Relaxed crystal structures

ZnBe3Se4 (P-43m), relaxed in HSE06:
{"group": "P-43m", "cell": {"a": 5.292}, "sites": [["Zn", "1a", 0, 0, 0], ["Be", "3c", 0, 0.5, 0.5], ["Se", "4e", 0.2629, 0.2629, 0.2629]]}

ZnSeO3 (Pnma), relaxed in HSE06:
{"group": "Pnma", "cell": {"a": 5.936, "b": 7.694, "c": 5.074}, "sites": [["Zn", "4b", 0, 0, 0.5], ["Se", "4c", 0.0295, 0.25, 0.985], ["O", "4c", 0.0757, 0.25, 0.3168], ["O", "8d", 0.1882, 0.0797, 0.8705]]}

ZnSeO4 (I-4), relaxed in HSE06:
{"group": "I-4", "cell": {"a": 5.255, "c": 7.678}, "sites": [["Se", "2a", 0, 0, 0], ["Zn", "2c", 0, 0.5, 0.25], ["O", "8g", 0.142, 0.2153, 0.1189]]}

Zn4(O2)(SeO4)3 (I-4), relaxed in HSE06:
{"group": "I-4", "cell": {"a": 6.914, "c": 14.73}, "sites": [["Zn", "8g", 0.1823, 0.1752, 0.1095], ["Se", "2b", 0, 0, 0.5], ["Se", "2c", 0, 0.5, 0.25], ["Se", "2d", 0, 0.5, 0.75], ["O", "4e", 0, 0, 0.0486], ["O", "8g", 0.3943, 0.3388, 0.0639], ["O", "8g", -0.0045, 0.3086, 0.1856], ["O", "8g", 0.3075, 0.9844, 0.1866]]}

Be2ZnH6 (Ibam), relaxed in HSE06:
{"group": "Ibam", "cell": {"a": 9.481, "b": 4.143, "c": 8.267}, "sites": [["Zn", "4a", 0, 0, 0.25], ["Be", "8j", 0.174, 0.1471, 0], ["H", "16k", 0.0983, 0.252, 0.1417], ["H", "8j", 0.3093, 0.3016, 0]]}

Zn4O(SeO4)3 (F-43c), relaxed in HSE06:
{"group": "F-43c", "cell": {"a": 15.603}, "sites": [["O", "8a", 0, 0, 0], ["Zn", "32e", 0.0733, 0.0733, 0.0733], ["Se", "24d", 0.25, 0, 0], ["O", "96h", 0.1894, 0.0814, 0.0265]]}

Zn8(SeO5)(SeO4)7 (P1), relaxed in HSE06:
{"group": "P1", "cell": {"a": 10.655, "b": 10.695, "c": 10.693, "alpha": 120.98, "beta": 119.07, "gamma": 89.66}, "sites": [["Se", "1a", 0, 0, 0], ["Se", "1a", 0.4923, -0.006, -0.0011], ["Se", "1a", -0.0451, 0.4868, -0.0547], ["Se", "1a", -0.0005, -0.0052, 0.4896], ["Se", "1a", 0.4976, 0.5, 0.0117], ["Se", "1a", 0.5159, 0.0036, 0.5139], ["Se", "1a", -0.0096, 0.4985, 0.4914], ["Se", "1a", 0.4842, 0.4911, 0.501], ["Zn", "1a", 0.3743, 0.1159, 0.2581], ["Zn", "1a", 0.8658, 0.1193, 0.2423], ["Zn", "1a", 0.3824, 0.6331, 0.2795], ["Zn", "1a", 0.3735, 0.1221, 0.754], ["Zn", "1a", 0.8729, 0.617, 0.2433], ["Zn", "1a", 0.8801, 0.1211, 0.7469], ["Zn", "1a", 0.3605, 0.6168, 0.7546], ["Zn", "1a", 0.845, 0.6259, 0.7193], ["O", "1a", -0.0101, -0.1766, -0.0614], ["O", "1a", 0.1659, 0.1155, 0.1835], ["O", "1a", 0.6595, 0.1212, 0.1701], ["O", "1a", 0.1949, 0.6622, 0.2511], ["O", "1a", 0.1645, 0.1239, 0.6642], ["O", "1a", 0.6677, 0.6241, 0.1776], ["O", "1a", 0.6798, 0.1386, 0.6849], ["O", "1a", 0.1535, 0.6248, 0.6742], ["O", "1a", 0.6458, 0.6286, 0.6743], ["O", "1a", 0.4407, 0.4803, 0.3261], ["O", "1a", 0.9592, 0.4893, 0.3209], ["O", "1a", 0.4643, 0.9889, 0.3343], ["O", "1a", 0.4424, 0.4886, 0.833], ["O", "1a", 0.9523, 0.9893, 0.3162], ["O", "1a", 0.8814, 0.4635, 0.7587], ["O", "1a", 0.4435, 0.9851, 0.8234], ["O", "1a", 0.9738, 1.0076, 0.8405], ["O", "1a", 0.3673, 0.0445, 0.0453], ["O", "1a", 0.8695, 0.0516, 0.0357], ["O", "1a", 0.378, 0.5554, 0.0654], ["O", "1a", 0.3869, 0.0503, 0.5539], ["O", "1a", 0.844, 0.5277, 0.0141], ["O", "1a", 0.8713, 0.0407, 0.532], ["O", "1a", 0.3532, 0.5326, 0.5388], ["O", "1a", 0.8557, 0.5514, 0.5182], ["O", "1a", -0.0092, 0.3299, 0.4536], ["O", "1a", 0.5011, 0.3266, 0.4677], ["O", "1a", 0.0078, 0.826, 0.447], ["O", "1a", 0.0066, 0.3411, 0.9371], ["O", "1a", 0.5364, 0.8407, 0.4834], ["O", "1a", 0.502, 0.3299, 0.9684], ["O", "1a", 0.1152, 0.6449, 1.0864], ["O", "1a", 0.499, 0.8252, 0.9579]]}

Be8(SeO5)(SeO4)7 (P1), relaxed in r2SCAN:
{"group": "P1", "cell": {"a": 9.737, "b": 9.721, "c": 9.714, "alpha": 122.79, "beta": 120.63, "gamma": 86.99}, "sites": [["Se", "1a", 0, 0, 0], ["Se", "1a", 0.4873, 0.9872, 0.9941], ["Se", "1a", 0.9529, 0.4921, 0.957], ["Se", "1a", -0.0111, 0.9864, 0.4812], ["Se", "1a", 0.4744, 0.4867, -0.0066], ["Se", "1a", 0.5129, -0.0084, 0.5048], ["Se", "1a", 0.9767, 0.4947, 0.4809], ["Se", "1a", 0.4927, 0.4894, 0.5061], ["Be", "1a", 0.3737, 0.1142, 0.2571], ["Be", "1a", 0.862, 0.1169, 0.2384], ["Be", "1a", 0.3883, 0.6213, 0.2801], ["Be", "1a", 0.3667, 0.1063, 0.7401], ["Be", "1a", 0.8427, 0.6064, 0.2231], ["Be", "1a", 0.8788, 0.1264, 0.7506], ["Be", "1a", 0.3489, 0.6111, 0.7407], ["Be", "1a", 0.8481, 0.6234, 0.7269], ["O", "1a", 0.9934, 0.8025, 0.9271], ["O", "1a", 0.1867, 0.1258, 0.2073], ["O", "1a", 0.6758, 0.1223, 0.1865], ["O", "1a", 0.2335, 0.6486, 0.296], ["O", "1a", 0.178, 0.1167, 0.6772], ["O", "1a", 0.6623, 0.6268, 0.1829], ["O", "1a", 0.695, 0.1397, 0.7037], ["O", "1a", 0.1627, 0.6342, 0.6791], ["O", "1a", 0.6731, 0.64, 0.7043], ["O", "1a", 0.4484, 0.4766, 0.3122], ["O", "1a", 0.9149, 0.4745, 0.2771], ["O", "1a", 0.4466, 0.9793, 0.3039], ["O", "1a", 0.4002, 0.4733, 0.7908], ["O", "1a", 0.9312, 0.9821, 0.2876], ["O", "1a", 0.8913, 0.4713, 0.7542], ["O", "1a", 0.4266, 0.9726, 0.794], ["O", "1a", 0.9591, 0.0055, 0.8171], ["O", "1a", 0.3569, 0.0574, 0.0567], ["O", "1a", 0.8583, 0.0608, 0.045], ["O", "1a", 0.3459, 0.5475, 0.0611], ["O", "1a", 0.3713, 0.0453, 0.5515], ["O", "1a", 0.8128, 0.5306, 0.0084], ["O", "1a", 0.8589, 0.0557, 0.5448], ["O", "1a", 0.3476, 0.5426, 0.546], ["O", "1a", 0.8373, 0.5604, 0.5293], ["O", "1a", 0.9881, 0.3081, 0.4385], ["O", "1a", 0.5071, 0.3024, 0.4615], ["O", "1a", -0.0152, 0.7914, 0.4164], ["O", "1a", 0.0074, 0.325, 0.9407], ["O", "1a", 0.541, 0.8076, 0.4593], ["O", "1a", 0.4918, 0.2981, 0.9416], ["O", "1a", 0.1274, 0.6764, 0.1487], ["O", "1a", 0.4885, 0.7959, 0.9415]]}

Be9(SeO5)(SeO4)8 (P1), relaxed in HSE06:
{"group": "P1", "cell": {"a": 8.321, "b": 8.484, "c": 11.136, "alpha": 74.24, "beta": 80.77, "gamma": 78.67}, "sites": [["Se", "1a", 0.993, 0.963, 0.015], ["Se", "1a", 0.5606, 0.7856, 0.8987], ["Se", "1a", 0.121, 0.5789, 0.7721], ["Se", "1a", 0.6772, 0.3397, 0.6731], ["Se", "1a", 0.2295, 0.1233, 0.5575], ["Se", "1a", 0.7819, 0.8862, 0.454], ["Se", "1a", 0.3378, 0.6757, 0.3378], ["Se", "1a", 0.899, 0.4343, 0.2285], ["Se", "1a", 0.4524, 0.2425, 0.1203], ["Be", "1a", 0.1309, 0.34, 0.0179], ["Be", "1a", 0.6668, 0.0925, 0.9254], ["Be", "1a", 0.2295, 0.8722, 0.8009], ["Be", "1a", 0.7804, 0.6465, 0.6995], ["Be", "1a", 0.3405, 0.4265, 0.5862], ["Be", "1a", 0.8948, 0.1886, 0.4768], ["Be", "1a", 0.4502, 0.9833, 0.363], ["Be", "1a", 1.002, 0.7261, 0.2657], ["Be", "1a", 0.5686, 0.5347, 0.1469], ["O", "1a", 0.1383, 0.0485, 0.0579], ["O", "1a", 0.1679, 0.1876, 0.9559], ["O", "1a", 0.9136, 0.8543, 0.1463], ["O", "1a", 0.0887, 0.8462, 0.9234], ["O", "1a", 0.8545, 0.1088, 0.9482], ["O", "1a", 0.0553, 0.5063, 0.9188], ["O", "1a", 0.995, 0.3087, 0.1435], ["O", "1a", 0.3037, 0.3748, 0.0532], ["O", "1a", 0.6885, 0.9088, 0.8991], ["O", "1a", 0.2557, 0.7016, 0.7565], ["O", "1a", 0.8062, 0.4616, 0.6735], ["O", "1a", 0.3578, 0.2474, 0.5541], ["O", "1a", 0.9163, 0.0002, 0.459], ["O", "1a", 0.4626, 0.8048, 0.33], ["O", "1a", 0.0318, 0.5388, 0.2509], ["O", "1a", 0.5942, 0.35, 0.1226], ["O", "1a", 0.4897, 0.6921, 0.0398], ["O", "1a", 0.6042, 0.2509, 0.815], ["O", "1a", 0.156, 0.0369, 0.6997], ["O", "1a", 0.6971, 0.8002, 0.593], ["O", "1a", 0.268, 0.5886, 0.4809], ["O", "1a", 0.8162, 0.328, 0.361], ["O", "1a", 0.3773, 0.1476, 0.2601], ["O", "1a", 0.6586, 0.6421, 0.8296], ["O", "1a", 0.2114, 0.4247, 0.7118], ["O", "1a", 0.7719, 0.1934, 0.6058], ["O", "1a", 0.3286, 0.9759, 0.4928], ["O", "1a", 0.8763, 0.7355, 0.3911], ["O", "1a", 0.439, 0.5291, 0.2733], ["O", "1a", 0.536, 0.0972, 0.0484], ["O", "1a", 0.4064, 0.9006, 0.827], ["O", "1a", 0.9631, 0.6864, 0.7009], ["O", "1a", 0.5247, 0.4538, 0.5989], ["O", "1a", 0.0753, 0.2306, 0.4819], ["O", "1a", 0.6376, 0.0052, 0.3729], ["O", "1a", 0.1788, 0.7781, 0.2656], ["O", "1a", 0.7503, 0.5658, 0.1594]]}

ZnBe8(SeO5)(SeO4)8 (P1), relaxed in HSE06:
{"group": "P1", "cell": {"a": 8.43, "b": 8.618, "c": 11.188, "alpha": 74.29, "beta": 80.99, "gamma": 78.79}, "sites": [["Se", "1a", 0.993, 0.963, 0.015], ["Se", "1a", 0.5637, 0.7869, 0.9001], ["Se", "1a", 0.1167, 0.5755, 0.7905], ["Se", "1a", 0.708, 0.3401, 0.6771], ["Se", "1a", 0.2446, 0.0934, 0.5517], ["Se", "1a", 0.7917, 0.8812, 0.4545], ["Se", "1a", 0.3411, 0.6853, 0.3221], ["Se", "1a", 0.9019, 0.4306, 0.2364], ["Se", "1a", 0.4565, 0.2427, 0.1199], ["Be", "1a", 0.1278, 0.3373, 0.029], ["Be", "1a", 0.6694, 0.0943, 0.9243], ["Be", "1a", 0.2355, 0.8624, 0.8045], ["Be", "1a", 0.7917, 0.648, 0.7059], ["Zn", "1a", 0.3511, 0.4184, 0.586], ["Be", "1a", 0.9097, 0.1835, 0.4805], ["Be", "1a", 0.4618, 0.9734, 0.3551], ["Be", "1a", 0.0064, 0.7268, 0.2606], ["Be", "1a", 0.5736, 0.5309, 0.1473], ["O", "1a", 0.1312, 0.0512, 0.0611], ["O", "1a", 0.158, 0.1917, 0.9627], ["O", "1a", 0.9147, 0.8507, 0.1432], ["O", "1a", 0.0904, 0.8518, 0.9226], ["O", "1a", 0.8549, 0.1052, 0.9493], ["O", "1a", 0.0512, 0.5074, 0.9369], ["O", "1a", 0.9979, 0.3034, 0.1552], ["O", "1a", 0.3031, 0.3693, 0.0597], ["O", "1a", 0.686, 0.913, 0.8986], ["O", "1a", 0.2602, 0.6856, 0.7745], ["O", "1a", 0.83, 0.4592, 0.6901], ["O", "1a", 0.3787, 0.2049, 0.5542], ["O", "1a", 0.9165, 0, 0.4616], ["O", "1a", 0.468, 0.8128, 0.304], ["O", "1a", 0.0313, 0.5391, 0.2534], ["O", "1a", 0.5954, 0.3517, 0.1191], ["O", "1a", 0.5009, 0.6911, 0.0411], ["O", "1a", 0.6184, 0.2525, 0.8122], ["O", "1a", 0.1665, 0.0098, 0.6916], ["O", "1a", 0.7126, 0.791, 0.5926], ["O", "1a", 0.2704, 0.6166, 0.4667], ["O", "1a", 0.8262, 0.3272, 0.3711], ["O", "1a", 0.3932, 0.1454, 0.2607], ["O", "1a", 0.6601, 0.6483, 0.829], ["O", "1a", 0.1938, 0.4212, 0.7311], ["O", "1a", 0.8091, 0.1939, 0.6155], ["O", "1a", 0.3365, 0.9508, 0.4826], ["O", "1a", 0.8931, 0.738, 0.3899], ["O", "1a", 0.4403, 0.53, 0.2697], ["O", "1a", 0.5365, 0.1039, 0.0439], ["O", "1a", 0.407, 0.896, 0.8318], ["O", "1a", 0.9654, 0.6922, 0.7187], ["O", "1a", 0.569, 0.4547, 0.5922], ["O", "1a", 0.0966, 0.21, 0.4761], ["O", "1a", 0.6457, 0.9908, 0.374], ["O", "1a", 0.1851, 0.7778, 0.246], ["O", "1a", 0.7526, 0.5553, 0.1677]]}
